Relaxed structures from a DFT study of a neutral Sn atom on Si's site in clean Si(001)-2×1

They can include metastable forms and reference structures, such as a clean host or a free molecule. Learned potentials proposed many of the starting structures, and made any amorphous part.

A slab (H32Si223Sn), relaxed in r2SCAN+rVV10 with the first 64 atoms held:
256
Lattice="15.3748 0 0 0 15.3748 0 0 0 32.5" pbc="T T F"
H 1.133 1.922 6
H 2.711 1.922 6
H 4.977 1.922 6
H 6.554 1.922 6
H 8.82 1.922 6
H 10.398 1.922 6
H 12.664 1.922 6
H 14.242 1.922 6
H 1.133 5.766 6
H 2.711 5.766 6
H 4.977 5.766 6
H 6.554 5.766 6
H 8.82 5.766 6
H 10.398 5.766 6
H 12.664 5.766 6
H 14.242 5.766 6
H 1.133 9.609 6
H 2.711 9.609 6
H 4.977 9.609 6
H 6.554 9.609 6
H 8.82 9.609 6
H 10.398 9.609 6
H 12.664 9.609 6
H 14.242 9.609 6
H 1.133 13.453 6
H 2.711 13.453 6
H 4.977 13.453 6
H 6.554 13.453 6
H 8.82 13.453 6
H 10.398 13.453 6
H 12.664 13.453 6
H 14.242 13.453 6
Si 0 1.922 6.968
Si 3.844 1.922 6.968
Si 7.687 1.922 6.968
Si 11.531 1.922 6.968
Si 0 5.766 6.968
Si 3.844 5.766 6.968
Si 7.687 5.766 6.968
Si 11.531 5.766 6.968
Si 0 9.609 6.968
Si 3.844 9.609 6.968
Si 7.687 9.609 6.968
Si 11.531 9.609 6.968
Si 0 13.453 6.968
Si 3.844 13.453 6.968
Si 7.687 13.453 6.968
Si 11.531 13.453 6.968
Si 0 0 8.327
Si 3.844 0 8.327
Si 7.687 0 8.327
Si 11.531 0 8.327
Si 0 3.844 8.327
Si 3.844 3.844 8.327
Si 7.687 3.844 8.327
Si 11.531 3.844 8.327
Si 0 7.687 8.327
Si 3.844 7.687 8.327
Si 7.687 7.687 8.327
Si 11.531 7.687 8.327
Si 0 11.531 8.327
Si 3.844 11.531 8.327
Si 7.687 11.531 8.327
Si 11.531 11.531 8.327
Si 1.922 0 9.681
Si 5.766 0 9.688
Si 9.609 0 9.681
Si 13.453 0 9.688
Si 1.922 3.844 9.681
Si 5.766 3.844 9.688
Si 9.609 3.844 9.68
Si 13.453 3.844 9.688
Si 1.922 7.687 9.68
Si 5.766 7.687 9.688
Si 9.609 7.687 9.68
Si 13.453 7.687 9.688
Si 1.922 11.531 9.681
Si 5.766 11.531 9.688
Si 9.609 11.531 9.68
Si 13.453 11.531 9.688
Si 1.922 1.922 11.037
Si 5.766 1.922 11.049
Si 9.609 1.922 11.036
Si 13.452 1.923 11.049
Si 1.922 5.766 11.036
Si 5.766 5.766 11.049
Si 9.609 5.766 11.035
Si 13.452 5.766 11.049
Si 1.922 9.609 11.036
Si 5.766 9.609 11.049
Si 9.609 9.609 11.035
Si 13.452 9.609 11.049
Si 1.922 13.453 11.037
Si 5.766 13.453 11.049
Si 9.609 13.453 11.035
Si 13.452 13.452 11.049
Si 0.007 1.923 12.401
Si 3.837 1.923 12.402
Si 7.696 1.922 12.401
Si 11.522 1.923 12.401
Si 0.008 5.766 12.401
Si 3.836 5.766 12.401
Si 7.696 5.766 12.401
Si 11.522 5.766 12.401
Si 0.008 9.608 12.4
Si 3.836 9.609 12.401
Si 7.696 9.608 12.401
Si 11.522 9.609 12.401
Si 0.007 13.451 12.401
Si 3.837 13.453 12.402
Si 7.696 13.452 12.402
Si 11.522 13.452 12.401
Si 0.006 0 13.758
Si 3.83 0 13.76
Si 7.697 0 13.76
Si 11.514 0 13.759
Si 0.016 3.846 13.76
Si 3.836 3.845 13.761
Si 7.705 3.844 13.76
Si 11.522 3.845 13.761
Si 0.008 7.687 13.761
Si 3.828 7.688 13.76
Si 7.697 7.687 13.762
Si 11.514 7.688 13.76
Si 0.016 11.528 13.76
Si 3.836 11.53 13.761
Si 7.705 11.53 13.76
Si 11.522 11.53 13.761
Si 1.917 0 15.139
Si 5.764 0 15.095
Si 9.605 0 15.146
Si 13.445 0 15.092
Si 1.926 3.846 15.144
Si 5.772 3.846 15.093
Si 9.613 3.845 15.147
Si 13.457 3.847 15.093
Si 1.918 7.688 15.144
Si 5.761 7.687 15.094
Si 9.605 7.687 15.148
Si 13.446 7.687 15.093
Si 1.926 11.529 15.144
Si 5.772 11.529 15.093
Si 9.613 11.529 15.147
Si 13.457 11.528 15.093
Si 5.769 1.925 16.442
Si 13.452 1.924 16.439
Si 5.768 5.767 16.444
Si 13.45 5.768 16.444
Si 5.768 9.608 16.444
Si 13.45 9.607 16.444
Si 5.769 13.45 16.441
Si 13.452 13.451 16.438
Si 1.92 1.921 16.508
Si 9.61 1.922 16.515
Si 1.922 5.768 16.516
Si 9.609 5.767 16.52
Si 1.922 9.607 16.516
Si 9.609 9.608 16.52
Si 1.92 13.454 16.508
Si 9.61 13.452 16.515
Si 3.88 1.921 17.828
Si 7.652 1.926 17.841
Si 11.57 1.924 17.836
Si 15.337 1.921 17.832
Si 3.884 5.767 17.838
Si 7.649 5.768 17.843
Si 11.568 5.768 17.845
Si 15.335 5.768 17.836
Si 3.884 9.607 17.838
Si 7.649 9.607 17.844
Si 11.568 9.605 17.845
Si 15.335 9.608 17.836
Si 7.652 13.449 17.84
Si 11.57 13.449 17.836
Si 3.88 13.453 17.828
Si 15.336 13.455 17.832
Si 3.923 0 19.185
Si 7.655 0 19.194
Si 11.62 0 19.187
Si 15.341 0 19.193
Si 3.872 3.84 19.188
Si 7.611 3.848 19.204
Si 11.565 3.845 19.201
Si 15.293 3.842 19.188
Si 3.931 7.687 19.202
Si 7.657 7.687 19.209
Si 11.607 7.687 19.212
Si 15.339 7.688 19.198
Si 3.872 11.535 19.188
Si 7.611 11.527 19.204
Si 11.565 11.53 19.201
Si 15.293 11.534 19.188
Si 1.953 0 20.428
Si 9.646 0 20.42
Si 1.889 3.843 20.429
Si 9.585 3.851 20.45
Si 1.952 7.687 20.432
Si 1.889 11.533 20.429
Si 9.585 11.523 20.45
Si 9.633 7.687 20.462
Si 5.789 0 20.659
Si 13.485 0 20.667
Si 5.727 3.837 20.661
Si 13.429 3.839 20.664
Si 5.8 7.688 20.684
Si 13.483 7.687 20.676
Si 5.727 11.538 20.661
Si 13.429 11.536 20.664
Si 1.922 1.921 21.762
Si 9.616 1.914 21.759
Si 1.919 5.764 21.763
Si 9.608 5.765 21.805
Si 1.919 9.611 21.762
Si 9.608 9.609 21.805
Si 1.922 13.454 21.763
Si 9.616 13.46 21.76
Si 5.76 1.916 22.064
Si 13.455 1.92 22.07
Si 5.751 5.749 22.07
Si 13.454 5.755 22.068
Si 5.751 9.626 22.07
Si 13.453 9.619 22.068
Si 5.759 13.459 22.064
Si 13.455 13.455 22.07
Si 3.731 1.814 23.31
Si 11.423 1.817 23.307
Si 0.112 2.027 23.309
Si 7.797 1.994 23.292
Si 7.77 5.54 23.301
Si 0.109 5.655 23.31
Si 3.724 5.87 23.312
Si 11.446 5.887 23.344
Si 3.724 9.508 23.312
Si 11.446 9.49 23.344
Si 0.109 9.717 23.308
Si 7.77 9.832 23.301
Si 0.111 13.346 23.309
Si 7.797 13.379 23.292
Si 3.73 13.563 23.311
Si 11.423 13.56 23.307
Si 0.995 -0.001 24.045
Si 8.695 -0.001 24.031
Si 10.535 3.849 24.036
Si 0.988 7.686 24.046
Si 10.536 11.528 24.035
Si 2.848 3.841 24.051
Si 2.846 11.537 24.051
Sn 8.689 7.686 24.351
Si 3.215 0.001 24.769
Si 10.913 0.001 24.774
Si 0.627 3.841 24.768
Si 8.314 3.771 24.761
Si 3.211 7.689 24.767
Si 0.625 11.532 24.768
Si 8.315 11.602 24.761
Si 11.249 7.688 24.913

A slab (H32Si223Sn), relaxed in r2SCAN+rVV10 with the first 64 atoms held:
256
Lattice="15.3748 0 0 0 15.3748 0 0 0 32.5" pbc="T T F"
H 1.133 1.922 6
H 2.711 1.922 6
H 4.977 1.922 6
H 6.554 1.922 6
H 8.82 1.922 6
H 10.398 1.922 6
H 12.664 1.922 6
H 14.242 1.922 6
H 1.133 5.766 6
H 2.711 5.766 6
H 4.977 5.766 6
H 6.554 5.766 6
H 8.82 5.766 6
H 10.398 5.766 6
H 12.664 5.766 6
H 14.242 5.766 6
H 1.133 9.609 6
H 2.711 9.609 6
H 4.977 9.609 6
H 6.554 9.609 6
H 8.82 9.609 6
H 10.398 9.609 6
H 12.664 9.609 6
H 14.242 9.609 6
H 1.133 13.453 6
H 2.711 13.453 6
H 4.977 13.453 6
H 6.554 13.453 6
H 8.82 13.453 6
H 10.398 13.453 6
H 12.664 13.453 6
H 14.242 13.453 6
Si 0 1.922 6.968
Si 3.844 1.922 6.968
Si 7.687 1.922 6.968
Si 11.531 1.922 6.968
Si 0 5.766 6.968
Si 3.844 5.766 6.968
Si 7.687 5.766 6.968
Si 11.531 5.766 6.968
Si 0 9.609 6.968
Si 3.844 9.609 6.968
Si 7.687 9.609 6.968
Si 11.531 9.609 6.968
Si 0 13.453 6.968
Si 3.844 13.453 6.968
Si 7.687 13.453 6.968
Si 11.531 13.453 6.968
Si 0 0 8.327
Si 3.844 0 8.327
Si 7.687 0 8.327
Si 11.531 0 8.327
Si 0 3.844 8.327
Si 3.844 3.844 8.327
Si 7.687 3.844 8.327
Si 11.531 3.844 8.327
Si 0 7.687 8.327
Si 3.844 7.687 8.327
Si 7.687 7.687 8.327
Si 11.531 7.687 8.327
Si 0 11.531 8.327
Si 3.844 11.531 8.327
Si 7.687 11.531 8.327
Si 11.531 11.531 8.327
Si 1.922 0 9.681
Si 5.766 0 9.688
Si 9.609 0 9.68
Si 13.453 0 9.688
Si 1.922 3.843 9.681
Si 5.766 3.844 9.688
Si 9.61 3.844 9.68
Si 13.453 3.844 9.688
Si 1.922 7.687 9.681
Si 5.766 7.687 9.688
Si 9.609 7.687 9.68
Si 13.453 7.687 9.688
Si 1.922 11.531 9.681
Si 5.766 11.531 9.688
Si 9.61 11.531 9.68
Si 13.453 11.531 9.688
Si 1.922 1.921 11.037
Si 5.766 1.922 11.049
Si 9.609 1.922 11.035
Si 13.452 1.922 11.049
Si 1.922 5.766 11.036
Si 5.766 5.766 11.049
Si 9.609 5.766 11.035
Si 13.452 5.766 11.049
Si 1.922 9.609 11.036
Si 5.766 9.609 11.049
Si 9.609 9.609 11.035
Si 13.452 9.609 11.05
Si 1.922 13.454 11.037
Si 5.766 13.453 11.049
Si 9.609 13.453 11.035
Si 13.452 13.453 11.049
Si 0.007 1.922 12.401
Si 3.837 1.921 12.401
Si 7.696 1.922 12.401
Si 11.522 1.922 12.401
Si 0.007 5.765 12.401
Si 3.837 5.766 12.401
Si 7.696 5.765 12.401
Si 11.522 5.766 12.401
Si 0.008 9.609 12.401
Si 3.837 9.609 12.401
Si 7.696 9.609 12.401
Si 11.522 9.609 12.401
Si 0.006 13.452 12.401
Si 3.837 13.454 12.402
Si 7.696 13.452 12.401
Si 11.522 13.453 12.401
Si 0.011 0 13.759
Si 3.839 0 13.762
Si 7.705 0 13.759
Si 11.521 0 13.761
Si 0.008 3.843 13.76
Si 3.829 3.844 13.759
Si 7.697 3.844 13.761
Si 11.513 3.844 13.76
Si 0.016 7.687 13.76
Si 3.837 7.688 13.762
Si 7.705 7.687 13.76
Si 11.522 7.688 13.762
Si 0.007 11.531 13.76
Si 3.828 11.531 13.759
Si 7.697 11.531 13.761
Si 11.513 11.531 13.76
Si 1.924 0 15.138
Si 5.776 0 15.097
Si 9.613 0 15.147
Si 13.453 0 15.097
Si 1.918 3.844 15.143
Si 5.761 3.844 15.093
Si 9.604 3.844 15.147
Si 13.446 3.843 15.092
Si 1.927 7.687 15.144
Si 5.774 7.687 15.095
Si 9.613 7.687 15.148
Si 13.457 7.687 15.094
Si 1.918 11.531 15.143
Si 5.761 11.53 15.093
Si 9.605 11.53 15.147
Si 13.446 11.531 15.092
Si 5.77 1.925 16.444
Si 13.447 1.924 16.444
Si 5.769 5.765 16.443
Si 13.452 5.764 16.441
Si 5.769 9.61 16.443
Si 13.452 9.61 16.44
Si 5.77 13.45 16.444
Si 13.447 13.451 16.444
Si 1.92 1.919 16.508
Si 9.608 1.922 16.517
Si 1.924 5.765 16.513
Si 9.609 5.766 16.519
Si 1.924 9.61 16.513
Si 9.61 9.609 16.519
Si 1.919 13.456 16.508
Si 9.609 13.452 16.517
Si 3.879 1.918 17.828
Si 7.652 1.929 17.845
Si 11.564 1.925 17.845
Si 15.336 1.92 17.831
Si 3.884 5.765 17.836
Si 7.651 5.765 17.844
Si 11.57 5.765 17.84
Si 15.338 5.764 17.832
Si 3.884 9.609 17.836
Si 7.651 9.61 17.843
Si 11.571 9.609 17.84
Si 15.338 9.612 17.832
Si 7.653 13.447 17.844
Si 11.564 13.449 17.845
Si 3.879 13.457 17.828
Si 15.336 13.455 17.831
Si 3.872 0 19.192
Si 7.599 0 19.193
Si 11.56 0 19.2
Si 15.288 0.001 19.19
Si 3.924 3.836 19.184
Si 7.662 3.849 19.213
Si 11.606 3.848 19.206
Si 15.344 3.84 19.189
Si 3.883 7.687 19.197
Si 7.607 7.688 19.201
Si 11.568 7.687 19.198
Si 15.297 7.687 19.185
Si 3.923 11.538 19.184
Si 7.662 11.526 19.212
Si 11.607 11.526 19.206
Si 15.344 11.535 19.19
Si 1.886 0.001 20.428
Si 9.57 0 20.431
Si 1.954 3.841 20.427
Si 1.893 7.687 20.427
Si 9.585 7.688 20.437
Si 1.954 11.534 20.428
Si 9.643 3.866 20.472
Si 9.643 11.508 20.471
Si 5.729 0 20.667
Si 13.422 -0.001 20.669
Si 5.785 3.835 20.661
Si 13.488 3.837 20.662
Si 5.738 7.687 20.676
Si 13.433 7.687 20.661
Si 5.785 11.54 20.66
Si 13.488 11.538 20.662
Si 1.921 1.921 21.762
Si 9.602 1.92 21.775
Si 1.923 5.764 21.757
Si 9.602 5.802 21.81
Si 1.924 9.61 21.758
Si 9.601 9.574 21.809
Si 1.922 13.455 21.763
Si 9.602 13.455 21.775
Si 5.761 1.917 22.073
Si 13.455 1.921 22.072
Si 5.756 5.749 22.06
Si 13.47 5.76 22.053
Si 5.757 9.627 22.06
Si 13.469 9.614 22.053
Si 5.762 13.457 22.072
Si 13.454 13.455 22.072
Si 0.111 1.812 23.311
Si 7.787 1.788 23.324
Si 3.728 2.027 23.311
Si 11.423 2.021 23.313
Si 3.73 5.654 23.304
Si 11.457 5.675 23.312
Si 7.762 5.823 23.321
Si 0.117 5.868 23.303
Si 0.116 9.503 23.303
Si 7.763 9.551 23.322
Si 3.732 9.72 23.306
Si 11.457 9.701 23.31
Si 3.729 13.351 23.312
Si 11.423 13.353 23.312
Si 0.111 13.562 23.309
Si 7.788 13.584 23.325
Si 0.996 3.84 24.047
Si 8.673 3.812 24.007
Si 2.854 7.687 24.037
Si 0.993 11.532 24.042
Si 8.676 11.561 24.011
Si 2.843 0.001 24.053
Si 10.535 0 24.058
Si 10.67 7.688 24.146
Si 10.89 3.848 24.742
Si 10.894 11.526 24.746
Si 0.621 -0.001 24.773
Si 8.313 -0.001 24.795
Si 3.216 3.843 24.768
Si 0.633 7.686 24.757
Si 3.212 11.533 24.764
Sn 8.205 7.687 25.198

A slab (H32Si223Sn), relaxed in r2SCAN+rVV10 with the first 64 atoms held:
256
Lattice="15.3748 0 0 0 15.3748 0 0 0 32.5" pbc="T T F"
H 1.133 1.922 6
H 2.711 1.922 6
H 4.977 1.922 6
H 6.554 1.922 6
H 8.82 1.922 6
H 10.398 1.922 6
H 12.664 1.922 6
H 14.242 1.922 6
H 1.133 5.766 6
H 2.711 5.766 6
H 4.977 5.766 6
H 6.554 5.766 6
H 8.82 5.766 6
H 10.398 5.766 6
H 12.664 5.766 6
H 14.242 5.766 6
H 1.133 9.609 6
H 2.711 9.609 6
H 4.977 9.609 6
H 6.554 9.609 6
H 8.82 9.609 6
H 10.398 9.609 6
H 12.664 9.609 6
H 14.242 9.609 6
H 1.133 13.453 6
H 2.711 13.453 6
H 4.977 13.453 6
H 6.554 13.453 6
H 8.82 13.453 6
H 10.398 13.453 6
H 12.664 13.453 6
H 14.242 13.453 6
Si 0 1.922 6.968
Si 3.844 1.922 6.968
Si 7.687 1.922 6.968
Si 11.531 1.922 6.968
Si 0 5.766 6.968
Si 3.844 5.766 6.968
Si 7.687 5.766 6.968
Si 11.531 5.766 6.968
Si 0 9.609 6.968
Si 3.844 9.609 6.968
Si 7.687 9.609 6.968
Si 11.531 9.609 6.968
Si 0 13.453 6.968
Si 3.844 13.453 6.968
Si 7.687 13.453 6.968
Si 11.531 13.453 6.968
Si 0 0 8.327
Si 3.844 0 8.327
Si 7.687 0 8.327
Si 11.531 0 8.327
Si 0 3.844 8.327
Si 3.844 3.844 8.327
Si 7.687 3.844 8.327
Si 11.531 3.844 8.327
Si 0 7.687 8.327
Si 3.844 7.687 8.327
Si 7.687 7.687 8.327
Si 11.531 7.687 8.327
Si 0 11.531 8.327
Si 3.844 11.531 8.327
Si 7.687 11.531 8.327
Si 11.531 11.531 8.327
Si 1.922 0 9.681
Si 5.766 0 9.688
Si 9.609 0 9.68
Si 13.453 0 9.688
Si 1.922 3.844 9.68
Si 5.766 3.844 9.688
Si 9.609 3.844 9.68
Si 13.453 3.844 9.688
Si 1.922 7.687 9.681
Si 5.766 7.687 9.688
Si 9.609 7.687 9.68
Si 13.453 7.687 9.688
Si 1.922 11.531 9.681
Si 5.766 11.531 9.688
Si 9.609 11.531 9.68
Si 13.452 11.531 9.688
Si 1.923 1.922 11.036
Si 5.766 1.922 11.049
Si 9.609 1.922 11.036
Si 13.453 1.922 11.05
Si 1.922 5.766 11.036
Si 5.766 5.765 11.05
Si 9.609 5.765 11.036
Si 13.452 5.765 11.05
Si 1.923 9.609 11.036
Si 5.766 9.609 11.049
Si 9.609 9.609 11.036
Si 13.453 9.609 11.05
Si 1.923 13.453 11.036
Si 5.766 13.453 11.05
Si 9.608 13.453 11.035
Si 13.451 13.453 11.049
Si 0.009 1.922 12.4
Si 3.837 1.923 12.401
Si 7.696 1.922 12.402
Si 11.522 1.923 12.401
Si 0.008 5.765 12.401
Si 3.836 5.765 12.402
Si 7.696 5.765 12.402
Si 11.522 5.765 12.402
Si 0.009 9.609 12.401
Si 3.837 9.61 12.401
Si 7.695 9.608 12.402
Si 11.522 9.61 12.402
Si 0.007 13.453 12.398
Si 3.837 13.453 12.403
Si 7.695 13.453 12.402
Si 11.521 13.453 12.401
Si 3.83 0.002 13.76
Si 7.696 0 13.761
Si 11.512 0.001 13.759
Si 0.016 3.844 13.759
Si 3.837 3.844 13.762
Si 7.704 3.843 13.761
Si 11.521 3.844 13.762
Si 0.008 7.687 13.76
Si 3.828 7.688 13.76
Si 7.696 7.687 13.762
Si 11.513 7.688 13.76
Si 0.016 11.532 13.758
Si 3.838 11.53 13.762
Si 7.704 11.53 13.76
Si 11.52 11.532 13.761
Si 0.009 15.373 13.757
Si 5.763 0.001 15.096
Si 9.603 0.002 15.148
Si 13.447 0.001 15.088
Si 1.927 3.843 15.145
Si 5.772 3.844 15.095
Si 9.613 3.844 15.149
Si 13.458 3.845 15.092
Si 1.918 7.686 15.144
Si 5.76 7.687 15.095
Si 9.604 7.687 15.148
Si 13.446 7.688 15.091
Si 1.926 11.531 15.143
Si 5.773 11.53 15.096
Si 9.612 11.53 15.148
Si 13.458 11.533 15.089
Si 1.918 15.372 15.141
Si 5.77 1.923 16.446
Si 13.45 1.921 16.437
Si 5.766 5.765 16.444
Si 13.451 5.767 16.439
Si 5.767 9.607 16.445
Si 13.449 9.612 16.437
Si 5.769 13.453 16.443
Si 13.457 13.456 16.436
Si 1.918 1.917 16.51
Si 9.607 1.923 16.52
Si 1.922 5.765 16.515
Si 9.608 5.766 16.52
Si 1.918 9.61 16.511
Si 9.607 9.608 16.52
Si 1.93 13.452 16.514
Si 9.609 13.454 16.517
Si 3.878 1.91 17.829
Si 11.57 1.924 17.838
Si 15.332 1.92 17.832
Si 3.882 5.761 17.839
Si 7.647 5.767 17.844
Si 11.57 5.768 17.839
Si 15.335 5.767 17.834
Si 3.878 9.61 17.831
Si 7.649 9.604 17.848
Si 11.569 9.611 17.838
Si 15.331 9.611 17.832
Si 3.889 13.448 17.843
Si 7.649 13.455 17.843
Si 11.574 13.457 17.83
Si 15.343 13.455 17.829
Si 7.65 1.928 17.85
Si 7.658 0.002 19.206
Si 11.618 0.001 19.193
Si 3.865 3.828 19.186
Si 11.561 3.847 19.198
Si 15.283 3.842 19.187
Si 7.606 3.852 19.212
Si 3.916 7.691 19.188
Si 7.654 7.681 19.214
Si 11.611 7.691 19.198
Si 15.33 7.69 19.192
Si 3.884 11.524 19.202
Si 7.607 11.53 19.199
Si 11.571 11.539 19.189
Si 15.299 11.535 19.185
Si 3.935 15.372 19.2
Si 15.349 15.373 19.191
Si 9.648 0.013 20.438
Si 1.879 3.834 20.425
Si 1.94 7.689 20.425
Si 1.894 11.527 20.432
Si 9.587 11.547 20.427
Si 1.959 15.372 20.433
Si 9.585 3.874 20.451
Si 9.645 7.698 20.451
Si 5.803 -0.001 20.684
Si 5.715 3.82 20.663
Si 13.421 3.848 20.669
Si 5.778 7.694 20.667
Si 13.477 7.686 20.675
Si 5.742 11.517 20.682
Si 13.433 11.539 20.656
Si 13.492 15.371 20.66
Si 1.863 5.762 21.745
Si 1.926 1.918 21.769
Si 9.622 1.942 21.764
Si 9.649 5.79 21.796
Si 1.928 9.606 21.767
Si 9.626 9.632 21.762
Si 1.929 13.449 21.764
Si 9.615 13.464 21.773
Si 5.613 5.756 22.021
Si 5.78 1.918 22.099
Si 13.466 1.917 22.055
Si 13.438 5.763 22.087
Si 5.78 9.597 22.097
Si 13.467 9.624 22.055
Si 5.77 13.443 22.079
Si 13.462 13.453 22.067
Si 3.735 1.811 23.324
Si 11.443 1.824 23.292
Si 0.11 2.023 23.31
Si 7.837 1.957 23.325
Si 0.086 5.655 23.312
Si 3.64 5.872 23.292
Si 3.734 9.494 23.322
Si 11.449 9.532 23.298
Si 0.113 9.719 23.307
Si 7.838 9.717 23.315
Si 0.118 13.344 23.307
Si 7.798 13.299 23.326
Si 3.736 13.55 23.316
Si 11.435 13.567 23.312
Si 11.431 5.88 23.357
Sn 7.678 5.577 23.552
Si 2.815 3.829 24.049
Si 0.978 7.685 24.045
Si 10.545 11.546 24.05
Si 8.71 15.301 24.019
Si 0.996 15.372 24.048
Si 10.571 3.823 24.093
Si 2.849 11.524 24.053
Si 8.772 7.773 24.187
Si 10.923 0.009 24.762
Si 0.599 3.838 24.771
Si 3.195 7.679 24.775
Si 11.017 7.741 24.799
Si 0.627 11.53 24.768
Si 8.326 11.516 24.793
Si 3.216 15.366 24.772
Si 8.424 3.563 25.003
